Relaxed point defects in STeZn2 (I-42d)

Each is one defect in a periodic cell, named by the atoms that it adds and removes. Nearby atoms may have rearranged, and its site needn't be the most stable one. Unless it was free, the lattice is the bulk crystal's, which may come from another functional.

One interstitial Zn atom (S12Te12Zn25, charge +1, atomic moments summing to 0.6 μB), relaxed in r2SCAN+rVV10:
49
Lattice="2.8617 -8.5851 -5.7068 2.8617 8.5851 -5.7068 8.5851 -2.8617 5.7068" pbc="T T T"
S 5.786 -2.799 -8.483
Zn 4.375 1.601 -7.238
Zn 4.314 -4.038 -7.046
Zn 7.197 -1.566 -7.025
S 2.904 2.776 -5.777
Te 5.748 -5.727 -5.707
S 8.585 -2.845 -5.677
Te 5.712 0.033 -5.671
Te 11.433 0.019 -5.689
S 2.865 8.566 -5.706
Zn 4.07 -7.151 -4.296
Zn 7.391 -4.286 -4.272
Zn 13.12 -4.267 -4.273
Zn 4.059 -1.429 -4.269
Zn 9.796 -1.425 -4.265
Zn 7.405 1.439 -4.285
Zn 4.17 4.296 -4.301
Te 5.725 -8.575 -2.856
S 2.892 -5.716 -2.888
S 8.592 -5.715 -2.852
Te 5.727 -2.852 -2.856
Te 11.441 -2.891 -2.86
S 8.576 -0.012 -2.863
S 8.565 5.711 -2.876
S 2.866 -0.004 -2.841
Te 5.719 2.847 -2.847
Zn 10.037 1.175 -1.508
Zn 7.024 4.638 -1.519
Zn 7.151 -6.914 -1.447
Zn 4.307 -4.532 -1.44
Zn 10.011 -4.528 -1.414
Zn 1.425 -1.199 -1.442
Zn 7.145 -1.19 -1.438
Zn 4.291 1.186 -1.419
Zn 9.888 -10.354 -1.315
Te 8.519 2.913 -0.099
S 5.723 -5.729 -0.009
S 11.439 -5.709 0.014
Te 8.57 -2.853 -0.009
Te 2.884 -2.847 -0.032
S 5.725 -0.005 -0.001
Zn 10.264 -7.155 1.422
Zn 6.918 -4.305 1.414
Zn 10.236 -1.496 1.438
Zn 4.521 -1.419 1.418
Zn 6.884 1.435 1.426
Zn 10.123 1.416 1.428
Te 8.595 -5.716 2.841
Te 8.506 -0.047 2.961

S in place of one Zn atom (S13Te12Zn23, charge +2), relaxed in r2SCAN+rVV10:
48
Lattice="2.8617 -8.5851 -5.7068 2.8617 8.5851 -5.7068 8.5851 -2.8617 5.7068" pbc="T T T"
S 5.695 -2.895 -8.527
Zn 4.212 -4.086 -7.153
Zn 7.038 -1.638 -7.111
Zn 4.27 1.731 -7.145
Te 11.402 -0.021 -5.768
Te 5.793 -5.83 -5.718
S 8.523 -2.835 -5.74
Te 5.703 0.068 -5.722
S 8.557 2.874 -5.661
Te 5.688 5.751 -5.637
S 4.153 -7.172 -4.295
Zn 13.085 -4.331 -4.262
Zn 4.083 -1.454 -4.334
Zn 9.748 -1.424 -4.287
Zn 4.005 4.274 -4.273
Zn 7.44 -4.231 -4.193
Zn 7.356 1.433 -4.238
Te 5.761 -8.492 -2.867
S 8.631 -5.702 -2.855
Te 5.72 -2.848 -2.852
Te 11.472 -2.807 -2.888
S 2.881 -0.049 -2.898
S 8.571 0 -2.861
Te 11.39 2.836 -2.87
Te 5.644 2.869 -2.797
S 8.541 5.732 -2.84
S 2.801 -5.497 -2.731
Zn 1.488 -1.304 -1.543
Zn 4.37 1.001 -1.488
Zn 10.023 -10.273 -1.444
Zn 7.212 -6.758 -1.362
Zn 10.076 -4.481 -1.444
Zn 7.21 -1.231 -1.437
Zn 9.983 1.181 -1.422
Zn 7.12 4.528 -1.409
Zn 4.32 -4.433 -1.329
S 11.447 5.53 -0.131
S 11.446 -5.742 -0.015
Te 8.609 -2.883 -0.004
S 5.791 -0.025 0.004
S 11.413 0.007 0.001
Te 8.574 2.871 -0.015
Zn 4.604 -1.473 1.335
Zn 10.195 -7.123 1.378
Zn 6.912 -4.256 1.429
Zn 10.269 -1.455 1.408
Zn 6.961 1.435 1.443
Te 8.597 -0.045 2.848

S in place of one Zn atom (S13Te12Zn23, charge +1, atomic moments summing to 0.7 μB), relaxed in r2SCAN+rVV10:
48
Lattice="2.8617 -8.5851 -5.7068 2.8617 8.5851 -5.7068 8.5851 -2.8617 5.7068" pbc="T T T"
S 5.685 -2.89 -8.534
S 5.56 3.042 -8.419
Zn 4.223 -4.083 -7.131
Zn 7.047 -1.625 -7.14
Zn 4.21 1.733 -7.129
Te 5.956 -5.76 -5.762
S 8.559 -2.798 -5.766
S 2.868 -2.889 -5.695
Te 5.698 0.057 -5.736
S 8.537 2.895 -5.709
Te 5.656 5.78 -5.661
S 4.542 -7.096 -4.264
Zn 13.057 -4.324 -4.289
Zn 4.089 -1.452 -4.313
Zn 9.782 -1.408 -4.286
Zn 7.392 1.429 -4.287
Zn 4 4.284 -4.288
Zn 7.485 -4.19 -4.21
Te 11.443 -2.835 -2.865
S 2.859 -0.058 -2.877
S 8.563 -0.008 -2.871
Te 11.37 2.839 -2.888
Te 5.683 2.862 -2.864
S 8.521 5.713 -2.874
Te 5.911 -8.524 -2.821
S 8.632 -5.693 -2.846
Te 5.71 -2.884 -2.843
Zn 1.371 -1.246 -1.495
Zn 4.398 1.022 -1.529
Zn 9.967 -10.308 -1.435
Zn 4.212 -4.474 -1.378
Zn 10.074 -4.506 -1.415
Zn 7.21 -1.249 -1.442
Zn 9.965 1.195 -1.429
Zn 7.119 4.512 -1.43
Zn 7.242 -6.755 -1.324
S 11.317 5.546 -0.133
Te 8.573 -8.59 -0.031
Te 8.599 -2.897 0.011
S 5.79 -0.037 -0.013
S 11.364 0.009 0.026
Te 8.524 2.845 -0.003
Zn 4.589 -1.486 1.321
Zn 10.21 -7.138 1.422
Zn 6.887 -4.281 1.425
Zn 10.24 -1.457 1.44
Zn 6.938 1.409 1.459
Te 8.576 -0.047 2.892

Te in place of one Zn atom (S12Te13Zn23, charge +2), loosely relaxed in r2SCAN+rVV10:
48
Lattice="2.8617 -8.5851 -5.7068 2.8617 8.5851 -5.7068 8.5851 -2.8617 5.7068" pbc="T T T"
S 5.709 -2.871 -8.552
S 5.614 3.188 -8.326
Zn 4.235 -4.057 -7.176
Zn 7.077 -1.671 -7.102
Zn 4.243 1.724 -7.08
Te 5.845 -5.75 -5.778
S 2.879 -2.871 -5.726
S 8.555 -2.848 -5.716
Te 11.458 -0.048 -5.737
Te 5.73 0.057 -5.729
S 8.589 2.866 -5.667
Te 5.678 5.777 -5.631
Te 3.879 -7.157 -4.265
Zn 13.054 -4.374 -4.298
Zn 4.097 -1.439 -4.339
Zn 9.771 -1.431 -4.272
Zn 7.389 1.428 -4.257
Zn 4.023 4.271 -4.264
Zn 7.443 -4.232 -4.187
Te 11.501 -2.814 -2.881
S 2.892 -0.033 -2.915
S 8.579 -0.007 -2.865
Te 11.372 2.822 -2.895
S 8.517 5.715 -2.876
Te 5.835 -8.553 -2.762
S 8.636 -5.701 -2.844
Te 5.72 -2.842 -2.846
Te 5.683 2.865 -2.824
Zn 1.521 -1.347 -1.617
Zn 4.382 1.034 -1.51
Zn 10.082 -4.479 -1.44
Zn 7.208 -1.225 -1.433
Zn 9.983 1.176 -1.422
Zn 7.128 4.52 -1.411
Zn 7.259 -6.779 -1.333
Zn 4.366 -4.384 -1.259
S 11.375 5.429 -0.261
Te 8.61 -2.883 -0.002
S 5.773 -0.023 -0.007
S 11.399 0.021 0.025
Te 8.538 2.834 -0.016
Zn 4.582 -1.443 1.347
Zn 10.187 -7.079 1.37
Zn 6.915 -4.26 1.427
Zn 10.251 -1.443 1.417
Zn 6.929 1.417 1.448
Te 8.589 -0.036 2.857
Zn 7.121 -1.708 4.2

Te in place of one Zn atom (S12Te13Zn23, charge +1, atomic moments summing to 0.6 μB), loosely relaxed in r2SCAN+rVV10:
48
Lattice="2.8617 -8.5851 -5.7068 2.8617 8.5851 -5.7068 8.5851 -2.8617 5.7068" pbc="T T T"
S 5.729 -2.855 -8.561
S 5.583 3.201 -8.279
Zn 4.295 -4.057 -7.174
Zn 7.16 -1.638 -7.15
Zn 4.251 1.707 -7.057
Te 5.867 -5.714 -5.778
S 2.902 -2.877 -5.722
S 8.571 -2.852 -5.703
Te 5.753 0.035 -5.733
S 8.608 2.857 -5.672
Te 5.711 5.768 -5.62
Te 3.613 -6.889 -4.515
Zn 13.074 -4.37 -4.303
Zn 4.118 -1.44 -4.33
Zn 9.787 -1.42 -4.281
Zn 7.397 1.43 -4.266
Zn 4.04 4.276 -4.261
Zn 7.464 -4.25 -4.188
Te 11.509 -2.82 -2.875
S 2.904 -0.043 -2.895
S 8.589 -0.007 -2.859
Te 11.37 2.828 -2.902
S 8.517 5.686 -2.883
Te 5.793 -8.551 -2.805
S 8.636 -5.718 -2.824
Te 5.737 -2.857 -2.841
Te 5.696 2.849 -2.827
Zn 1.527 -1.364 -1.588
Zn 4.377 1.046 -1.469
Zn 7.19 -6.869 -1.397
Zn 10.091 -4.497 -1.436
Zn 7.205 -1.223 -1.432
Zn 9.997 1.178 -1.414
Zn 7.128 4.512 -1.403
Zn 4.374 -4.407 -1.258
S 11.349 5.408 -0.283
Te 8.589 -8.615 -0.031
Te 8.621 -2.883 -0.004
S 5.773 -0.047 0.013
S 11.4 0.01 0.045
Te 8.539 2.822 0.001
Zn 10.191 -7.088 1.372
Zn 6.917 -4.26 1.421
Zn 10.246 -1.454 1.44
Zn 4.538 -1.401 1.444
Zn 6.927 1.4 1.463
Te 8.591 -0.041 2.885
Zn 7.091 -1.736 4.212

Zn in place of one S atom (S11Te12Zn25, charge +2), relaxed in r2SCAN+rVV10:
48
Lattice="2.8617 -8.5851 -5.7068 2.8617 8.5851 -5.7068 8.5851 -2.8617 5.7068" pbc="T T T"
S 5.746 -2.931 -8.49
Te 8.598 -0.051 -8.505
S 5.675 2.944 -8.497
Zn 4.268 -4.082 -7.075
Zn 7.139 -1.691 -7.073
Zn 4.318 1.672 -7.08
Te 5.719 -5.772 -5.726
S 8.568 -2.892 -5.676
Te 5.758 0.013 -5.707
Te 11.464 -0.03 -5.674
S 2.863 2.862 -5.704
S 8.565 2.86 -5.724
Te 5.658 5.769 -5.676
Zn 7.375 -4.322 -4.254
Zn 9.741 -1.454 -4.269
Zn 4.107 -1.446 -4.332
Zn 7.403 1.436 -4.273
Zn 4.044 4.254 -4.259
Zn 4.281 -6.907 -3.956
Zn 12.911 -4.522 -4.003
S 8.595 -5.751 -2.859
Te 5.713 -2.866 -2.858
S 2.919 0.022 -2.929
S 8.592 0.003 -2.858
Te 11.37 2.857 -2.907
S 8.496 5.704 -2.928
Te 11.447 -2.814 -2.814
Te 5.735 2.867 -2.847
Zn 9.78 -10.043 -1.722
Zn 1.638 -1.407 -1.748
Zn 7.156 -1.2 -1.464
Zn 7.171 -6.903 -1.407
Zn 4.29 -4.466 -1.384
Zn 9.992 -4.536 -1.431
Zn 4.322 1.177 -1.448
Zn 10.025 1.161 -1.422
Zn 7.115 4.543 -1.413
Zn 11.444 -11.417 -0.02
S 11.437 -5.714 -0.012
Te 8.576 -2.861 -0.033
S 5.751 0.015 -0.027
Te 8.611 2.879 -0.039
Zn 4.513 -1.371 1.348
Zn 10.262 -7.126 1.398
Zn 6.888 -4.261 1.358
Zn 10.254 -1.468 1.359
Zn 6.928 1.444 1.409
Te 8.639 0.003 2.819

Zn in place of one S atom (S11Te12Zn25, charge +4), loosely relaxed in r2SCAN+rVV10:
48
Lattice="2.8617 -8.5851 -5.7068 2.8617 8.5851 -5.7068 8.5851 -2.8617 5.7068" pbc="T T T"
S 5.757 -2.958 -8.471
Te 8.645 -0.098 -8.539
S 5.675 2.97 -8.497
Zn 4.312 -4.147 -7.07
Zn 7.155 -1.709 -7.1
Zn 4.354 1.667 -6.875
Te 5.771 -5.814 -5.755
S 2.914 -2.846 -5.757
S 8.584 -2.914 -5.721
Te 5.827 -0.023 -5.703
Te 5.618 5.745 -5.666
Zn 7.403 -4.341 -4.32
Zn 9.641 -1.476 -4.29
Zn 4.146 -1.424 -4.335
Zn 7.417 1.441 -4.258
Zn 4.03 4.216 -4.226
Zn 12.856 -1.225 -4.032
Zn 12.76 -4.74 -3.905
Zn 4.507 -6.768 -3.822
S 8.476 5.653 -3.015
S 8.625 -5.795 -2.933
Te 5.742 -2.901 -2.903
S 2.967 0.02 -2.948
S 8.611 0.002 -2.869
Te 5.741 2.846 -2.866
Te 11.352 2.837 -2.887
Te 11.404 -2.859 -2.747
Zn 1.783 -1.54 -1.888
Zn 7.07 -6.802 -1.571
Zn 7.171 -1.227 -1.52
Zn 4.382 1.135 -1.454
Zn 7.107 4.541 -1.481
Zn 10.011 1.137 -1.404
Zn 9.836 -4.736 -1.304
Zn 4.432 -4.332 -1.219
Te 8.559 -8.63 -0.07
Te 8.609 -2.859 -0.061
S 5.79 -0.044 -0.065
Te 8.593 2.896 -0.105
S 5.756 -5.756 -0.011
S 11.427 0.006 0.025
Zn 6.95 -4.266 1.334
Zn 4.532 -1.409 1.265
Zn 6.982 1.395 1.318
Zn 10.236 -6.966 1.363
Zn 10.275 -1.499 1.372
Te 8.665 -0.005 2.793
Zn 6.818 -1.393 3.746

Zn in place of one S atom (S11Te12Zn25, charge -2), relaxed in r2SCAN+rVV10:
48
Lattice="2.8617 -8.5851 -5.7068 2.8617 8.5851 -5.7068 8.5851 -2.8617 5.7068" pbc="T T T"
Zn 5.697 0.036 -11.096
Te 8.594 0.054 -8.46
S 5.728 -2.984 -8.393
S 5.717 2.992 -8.357
Zn 7.177 -1.666 -7.123
Zn 4.255 1.665 -7.117
Zn 4.324 -4.158 -6.988
S 8.645 -2.795 -5.668
Te 5.72 -0.001 -5.699
S 8.534 2.847 -5.724
Te 5.831 -5.716 -5.555
S 2.859 -2.894 -5.636
Zn 4.061 -1.419 -4.265
Zn 9.915 -1.399 -4.256
Zn 7.353 1.444 -4.261
Zn 4.057 4.385 -4.304
Zn 3.98 -7.011 -4.154
Zn 13.188 -4.456 -4.228
Zn 7.484 -4.247 -4.245
Te 11.365 2.773 -2.964
S 8.59 0.004 -2.874
S 2.838 0.056 -2.928
Te 5.707 2.919 -2.866
Te 11.425 -2.92 -2.769
Te 5.716 -2.845 -2.809
S 8.568 -5.727 -2.747
Zn 0.909 -0.802 -1.773
Zn 7.14 -1.159 -1.43
Zn 4.23 1.241 -1.443
Zn 9.933 1.256 -1.396
Zn 7.176 4.581 -1.424
Zn 7.233 -7.036 -1.301
Zn 10.001 -4.519 -1.326
Zn 4.2 -4.338 -1.25
Te 8.823 -8.805 -0.079
Te 2.582 -2.584 -0.105
Te 8.535 -2.814 0.048
S 5.635 -0.018 -0.032
S 11.429 0.066 -0.02
Te 8.462 2.858 0.041
Zn 10.256 -7.257 1.441
Zn 6.833 -4.318 1.401
Zn 4.354 -1.406 1.382
Zn 10.242 -1.319 1.413
Zn 6.787 1.454 1.397
S 5.632 -2.845 2.734
Te 8.573 0.124 2.807
Zn 7.538 -2.018 3.954

Zn in place of one S atom (S11Te12Zn25, charge -4), loosely relaxed in r2SCAN+rVV10:
48
Lattice="2.8617 -8.5851 -5.7068 2.8617 8.5851 -5.7068 8.5851 -2.8617 5.7068" pbc="T T T"
S 5.841 -3.06 -8.382
Zn 4.255 1.72 -7.194
Zn 7.253 -1.698 -7.144
Zn 4.284 -4.167 -7.037
Te 5.752 0.001 -5.784
S 2.861 -2.868 -5.67
S 8.713 -2.801 -5.681
S 8.535 2.84 -5.689
Te 5.752 -5.772 -5.587
Zn 13.137 -2.495 -4.979
Zn 2.653 6.791 -4.687
Zn 3.873 -7.415 -4.428
Zn 7.459 -4.26 -4.351
Zn 4.075 -1.37 -4.304
Zn 9.911 -1.31 -4.259
Zn 7.346 1.406 -4.273
Zn 4.179 4.269 -4.315
Te 5.744 -2.854 -2.88
S 2.87 0.009 -2.933
Te 5.745 -8.564 -2.839
S 8.576 -5.7 -2.847
S 2.881 -5.646 -2.783
Te 11.394 -2.874 -2.796
S 8.583 0.031 -2.84
Te 5.777 2.868 -2.802
Zn 4.198 1.205 -1.483
Zn 7.13 -6.882 -1.41
Zn 4.263 -4.473 -1.355
Zn 9.98 -4.516 -1.361
Zn 7.14 -1.191 -1.445
Zn 9.988 1.331 -1.43
Zn 7.296 4.553 -1.39
Zn 0.75 -0.349 -0.786
Te 2.769 -2.8 -0.154
Te 8.622 -8.477 -0.087
S 5.646 -0.025 -0.054
Te 8.535 -2.836 0.035
S 11.423 0.032 -0.002
Te 8.579 2.886 0.131
Zn 4.376 -1.476 1.32
Zn 6.861 1.428 1.349
Zn 6.911 -4.379 1.441
Zn 10.16 -7.126 1.525
Zn 10.256 -1.388 1.464
S 5.622 -2.881 2.673
Te 8.52 0.036 2.842
Te 8.606 -5.602 2.94
Zn 7.305 -2.039 4.109

Zn in place of one S atom (S11Te12Zn25, charge +3, atomic moments summing to 0.6 μB), loosely relaxed in r2SCAN+rVV10:
48
Lattice="2.8617 -8.5851 -5.7068 2.8617 8.5851 -5.7068 8.5851 -2.8617 5.7068" pbc="T T T"
S 5.729 -2.904 -8.479
Te 8.632 -0.099 -8.526
S 5.68 2.913 -8.502
Zn 4.296 -4.092 -7.063
Zn 7.146 -1.696 -7.081
Zn 4.304 1.719 -6.999
Te 5.727 -5.796 -5.73
S 2.873 -2.866 -5.701
S 8.56 -2.902 -5.679
Te 11.467 -0.075 -5.667
Te 5.785 0.032 -5.73
Te 5.66 5.741 -5.695
Zn 13.236 -1.862 -4.533
Zn 7.363 -4.338 -4.271
Zn 9.643 -1.452 -4.252
Zn 4.146 -1.419 -4.342
Zn 7.395 1.467 -4.257
Zn 4.03 4.28 -4.239
Zn 4.292 -7.005 -4.021
Zn 12.922 -4.472 -3.995
S 8.506 5.672 -2.979
S 8.607 -5.786 -2.891
Te 5.722 -2.879 -2.865
S 2.969 0.038 -2.939
Te 11.366 2.86 -2.891
S 8.582 0.039 -2.842
Te 5.729 2.894 -2.846
Te 11.348 -2.791 -2.713
Zn 1.765 -1.495 -1.852
Zn 7.115 -6.882 -1.507
Zn 7.151 -1.199 -1.477
Zn 9.917 -4.677 -1.353
Zn 4.339 -4.474 -1.352
Zn 4.362 1.184 -1.438
Zn 10.005 1.186 -1.385
Zn 7.118 4.562 -1.432
Te 8.612 -2.847 -0.056
S 5.755 -5.754 -0.02
S 5.77 -0.004 -0.032
S 11.424 0.031 0.036
Te 8.616 2.944 -0.029
Zn 6.94 -4.266 1.331
Zn 4.526 -1.412 1.303
Zn 10.259 -7.078 1.44
Zn 10.273 -1.48 1.378
Zn 6.971 1.421 1.369
Te 8.659 0.006 2.816
Zn 6.85 -1.398 3.836

Zn in place of one S atom (S11Te12Zn25, charge -1, atomic moments summing to 0.5 μB), relaxed in r2SCAN+rVV10:
48
Lattice="2.8617 -8.5851 -5.7068 2.8617 8.5851 -5.7068 8.5851 -2.8617 5.7068" pbc="T T T"
Zn 5.696 0.037 -11.184
S 5.734 -2.946 -8.385
Te 8.642 -0.019 -8.41
S 5.714 2.949 -8.39
Zn 4.266 1.688 -7.08
Zn 4.286 -4.142 -7.018
Zn 7.181 -1.7 -7.049
S 8.526 2.833 -5.756
S 2.843 -2.891 -5.654
Te 5.726 0.007 -5.682
Te 5.702 -5.779 -5.574
S 8.608 -2.873 -5.618
Zn 4.046 -1.421 -4.281
Zn 9.863 -1.404 -4.266
Zn 4.067 4.409 -4.293
Zn 7.375 -4.306 -4.224
Zn 7.365 1.458 -4.25
Zn 4.019 -7.166 -3.996
Zn 13.158 -4.299 -4.019
S 2.84 0.072 -2.951
S 8.599 0.027 -2.856
Te 5.708 2.935 -2.854
S 8.576 -5.737 -2.784
Te 5.695 -2.829 -2.814
Te 11.381 -2.861 -2.712
Zn 0.963 -0.834 -1.831
Zn 4.224 1.258 -1.45
Zn 7.141 -1.152 -1.438
Zn 9.976 1.277 -1.401
Zn 7.175 4.573 -1.403
Zn 7.26 -7.014 -1.312
Zn 9.969 -4.537 -1.328
Zn 4.195 -4.353 -1.291
Te 8.814 -8.83 -0.073
Te 2.602 -2.572 -0.108
Te 8.522 -2.826 0.034
S 5.673 0.042 -0.042
S 11.443 0.088 -0.003
Te 8.597 2.949 0.057
Zn 4.411 -1.382 1.348
Zn 10.262 -7.269 1.419
Zn 6.82 -4.338 1.363
Zn 10.236 -1.328 1.372
Zn 6.872 1.498 1.369
Te 8.516 -5.805 2.697
S 5.623 -2.875 2.712
Te 8.573 0.103 2.783
Zn 7.485 -2.02 3.891

Zn in place of one S atom (S11Te12Zn25, charge -3, atomic moments summing to 0.5 μB), loosely relaxed in r2SCAN+rVV10:
48
Lattice="2.8617 -8.5851 -5.7068 2.8617 8.5851 -5.7068 8.5851 -2.8617 5.7068" pbc="T T T"
Te 8.635 0.048 -8.456
S 5.838 -3.087 -8.377
Zn 4.275 1.687 -7.193
Zn 7.224 -1.69 -7.122
Zn 4.274 -4.169 -7.015
Te 5.743 0.002 -5.75
S 2.876 -2.839 -5.677
S 8.695 -2.833 -5.698
S 8.521 2.9 -5.696
Te 5.753 -5.783 -5.601
Zn 13.616 -2.386 -5.079
Zn 2.264 6.741 -4.505
Zn 7.442 -4.265 -4.334
Zn 9.947 -1.377 -4.303
Zn 4.053 -1.349 -4.261
Zn 7.381 1.416 -4.282
Zn 4.179 4.262 -4.336
Zn 3.983 -7.109 -4.101
Te 11.562 -2.915 -2.938
Te 5.734 -2.844 -2.872
S 2.809 -0.006 -2.896
S 8.6 -0.032 -2.895
Te 11.376 2.878 -2.865
S 8.582 -5.677 -2.837
Te 5.763 2.844 -2.822
S 2.881 -5.524 -2.665
Zn 7.148 -1.19 -1.454
Zn 4.195 1.167 -1.496
Zn 10.067 -4.46 -1.445
Zn 9.962 1.227 -1.447
Zn 7.267 4.543 -1.434
Zn 7.182 -6.847 -1.339
Zn 4.252 -4.313 -1.266
Te 8.688 -8.524 -0.088
Te 2.682 -2.664 -0.097
S 5.662 -0.014 -0.055
Te 8.576 -2.834 -0.012
S 11.435 0.01 -0.026
Te 8.53 2.816 0.05
Zn 4.376 -1.401 1.347
Zn 6.886 -4.289 1.401
Zn 10.27 -1.402 1.446
Zn 6.824 1.431 1.392
Zn 10.25 -7.136 1.474
S 5.618 -2.835 2.687
Te 8.553 0.054 2.815
Zn 7.348 -1.968 4.064
Zn 8.918 -3.843 4.735

Zn in place of one Te atom (S12Te11Zn25, charge +2), loosely relaxed in r2SCAN+rVV10:
48
Lattice="2.8617 -8.5851 -5.7068 2.8617 8.5851 -5.7068 8.5851 -2.8617 5.7068" pbc="T T T"
S 5.727 -2.882 -8.537
Te 8.518 0.048 -8.499
Zn 7.328 -1.847 -7.252
Zn 4.1 1.873 -7.319
Zn 4.292 -4.119 -7.134
Zn 5.35 -0.341 -6.089
Te 5.725 -5.751 -5.705
S 8.588 -2.903 -5.673
S 2.858 2.851 -5.687
Zn 4.031 -7.162 -4.314
Zn 7.366 -4.34 -4.271
Zn 13.151 -4.311 -4.311
Zn 9.802 -1.428 -4.298
Zn 4.087 4.304 -4.315
Zn 3.894 -1.599 -4.16
Zn 7.678 1.696 -4.051
S 8.579 -5.736 -2.857
Te 5.753 -2.806 -2.885
S 2.872 0.009 -2.896
S 8.593 -0.022 -2.861
Te 5.697 2.807 -2.879
S 8.571 5.718 -2.851
S 2.884 -5.721 -2.84
Te 11.483 -2.905 -2.831
Zn 1.428 -1.19 -1.453
Zn 10.024 -10.268 -1.445
Zn 7.193 -6.927 -1.415
Zn 4.282 -4.465 -1.422
Zn 9.965 -4.54 -1.42
Zn 7.127 -1.155 -1.397
Zn 4.283 1.154 -1.4
Zn 10.017 1.216 -1.419
Zn 7.176 4.493 -1.438
Te 8.598 -8.608 -0.013
S 5.736 -5.699 -0.043
S 11.434 -5.748 -0.034
Te 2.862 -2.823 0.001
Te 8.573 -2.846 -0.031
S 5.693 -0.01 0.037
Te 8.583 2.848 0.021
Zn 10.222 -7.17 1.424
Zn 6.927 -4.253 1.415
Zn 10.203 -1.443 1.42
Zn 6.912 1.413 1.442
Zn 4.499 -1.421 1.479
Te 8.576 -5.714 2.843
Te 8.578 -0.009 2.853
S 8.586 -2.876 5.687

Zn in place of one Te atom (S12Te11Zn25, charge -2), loosely relaxed in r2SCAN+rVV10:
48
Lattice="2.8617 -8.5851 -5.7068 2.8617 8.5851 -5.7068 8.5851 -2.8617 5.7068" pbc="T T T"
S 5.794 -2.838 -8.458
Te 8.526 -0.064 -8.49
S 5.707 2.827 -8.506
Zn 4.295 -4.063 -7.164
Zn 7.157 -1.638 -6.649
Zn 4.515 1.732 -6.546
Te 5.71 -5.769 -5.724
S 14.281 -2.888 -5.676
Zn 5.662 -0.133 -5.717
Te 11.391 -0.045 -5.684
Te 5.719 5.706 -5.718
S 8.715 -3.02 -5.619
Zn 7.261 1.393 -4.913
Zn 3.913 -1.296 -4.725
Zn 7.325 -4.3 -4.255
Zn 4.048 -7.175 -4.228
Zn 13.128 -4.305 -4.167
Zn 9.817 -1.524 -4.166
Zn 4.045 4.314 -4.194
Te 5.633 -2.731 -3.011
S 8.532 0.034 -2.978
S 8.582 -5.75 -2.896
S 2.813 -0.043 -2.889
Te 5.777 2.761 -2.949
Te 11.429 2.861 -2.852
S 8.567 5.707 -2.866
Te 11.599 -2.784 -2.687
Zn 7.159 -6.946 -1.479
Zn 10.038 -4.524 -1.514
Zn 4.334 -4.447 -1.549
Zn 7.146 -1.178 -1.548
Zn 4.272 1.173 -1.506
Zn 9.93 1.165 -1.496
Zn 7.155 4.408 -1.471
Zn 9.981 -10.28 -1.392
Zn 1.418 -1.188 -1.414
S 11.302 -5.872 -0.071
S 5.823 -5.588 -0.124
Te 8.599 -2.828 -0.078
S 5.708 -0.024 -0.039
Te 8.633 2.861 0.032
S 11.351 0.116 0.064
Zn 6.966 -4.241 1.401
Zn 4.475 -1.406 1.432
Zn 10.25 -1.429 1.42
Zn 6.92 1.409 1.373
Zn 10.218 -7.247 1.468
Te 8.541 -0.032 2.861

Zn in place of one Te atom (S12Te11Zn25, charge -4), relaxed in r2SCAN+rVV10:
48
Lattice="2.8617 -8.5851 -5.7068 2.8617 8.5851 -5.7068 8.5851 -2.8617 5.7068" pbc="T T T"
S 5.724 -2.964 -8.647
Te 8.505 -0.068 -8.465
Zn 4.293 -4.029 -7.147
Zn 4.712 1.703 -6.894
Zn 6.81 -1.727 -6.768
Zn 5.726 0.011 -5.759
Te 5.742 -5.727 -5.719
S 8.636 -2.952 -5.685
Te 11.374 -0.002 -5.682
S 2.869 2.839 -5.686
Te 5.748 5.699 -5.698
S 14.218 -2.858 -5.633
Zn 4.069 -1.038 -4.583
Zn 7.413 1.053 -4.616
Zn 7.364 -4.25 -4.25
Zn 4.088 4.197 -4.268
Zn 4.085 -7.161 -4.235
Zn 13.035 -4.315 -4.177
Zn 9.752 -1.527 -4.202
S 2.905 -5.589 -2.984
Te 5.832 2.74 -2.974
S 8.583 -5.739 -2.882
Te 5.673 -2.753 -2.947
S 8.559 5.724 -2.856
S 8.667 -0.014 -2.758
Te 11.436 2.867 -2.814
Te 11.526 -2.768 -2.749
S 2.756 -0.004 -2.713
Zn 7.12 -6.922 -1.47
Zn 4.392 -4.487 -1.501
Zn 10.049 -4.504 -1.503
Zn 7.163 -1.217 -1.475
Zn 4.321 1.23 -1.495
Zn 7.064 4.456 -1.486
Zn 9.947 -10.242 -1.385
Zn 1.369 -1.188 -1.314
Zn 10.049 1.146 -1.348
S 11.395 -5.727 -0.075
S 5.783 -5.674 -0.025
Te 8.611 -2.866 -0.003
S 5.729 -0.005 -0.02
Te 8.585 2.872 -0.007
Zn 10.24 -7.102 1.342
Zn 6.93 -4.281 1.426
Zn 10.315 -1.461 1.438
Zn 6.932 1.421 1.402
Zn 4.469 -1.352 1.454
Te 8.558 -0.032 2.867

Zn in place of one Te atom (S12Te11Zn25, charge +1, atomic moments summing to 0.5 μB), relaxed in r2SCAN+rVV10:
48
Lattice="2.8617 -8.5851 -5.7068 2.8617 8.5851 -5.7068 8.5851 -2.8617 5.7068" pbc="T T T"
S 5.77 -2.868 -8.537
S 5.719 2.788 -8.49
Zn 4.31 -4.073 -7.153
Zn 4.147 1.704 -7.153
Zn 7.206 -1.635 -7.078
Zn 5.513 -0.314 -5.86
Te 5.713 -5.735 -5.702
S 8.623 -2.914 -5.724
S 14.287 -2.869 -5.696
Zn 4.055 -7.184 -4.272
Zn 7.377 -4.288 -4.297
Zn 13.157 -4.348 -4.295
Zn 9.828 -1.483 -4.315
Zn 3.861 -1.346 -4.301
Zn 4.067 4.309 -4.296
Zn 7.664 1.647 -4.125
Te 5.688 -2.744 -2.982
S 8.568 -5.712 -2.866
S 8.608 -0.041 -2.901
Te 5.697 2.766 -2.916
S 8.582 5.705 -2.87
Te 5.731 -8.589 -2.847
Te 11.488 -2.933 -2.825
S 2.777 0.028 -2.817
Zn 4.281 -4.446 -1.498
Zn 7.123 -1.187 -1.459
Zn 7.165 4.471 -1.477
Zn 10.006 -10.271 -1.43
Zn 7.178 -6.937 -1.449
Zn 9.991 -4.569 -1.404
Zn 1.387 -1.206 -1.398
Zn 4.265 1.158 -1.4
Zn 10.02 1.193 -1.44
S 5.729 -5.688 -0.079
Te 8.592 -8.599 -0.006
S 11.429 -5.77 -0.003
Te 2.869 -2.853 -0.011
Te 8.576 -2.845 -0.043
S 5.725 -0.008 -0.008
S 11.422 -0.009 0.031
Te 8.588 2.836 -0.01
Zn 6.934 -4.269 1.402
Zn 4.539 -1.434 1.422
Zn 10.18 -1.416 1.45
Zn 6.901 1.432 1.427
Zn 10.25 -7.213 1.458
Te 8.582 -5.731 2.84
Te 8.545 0.015 2.873
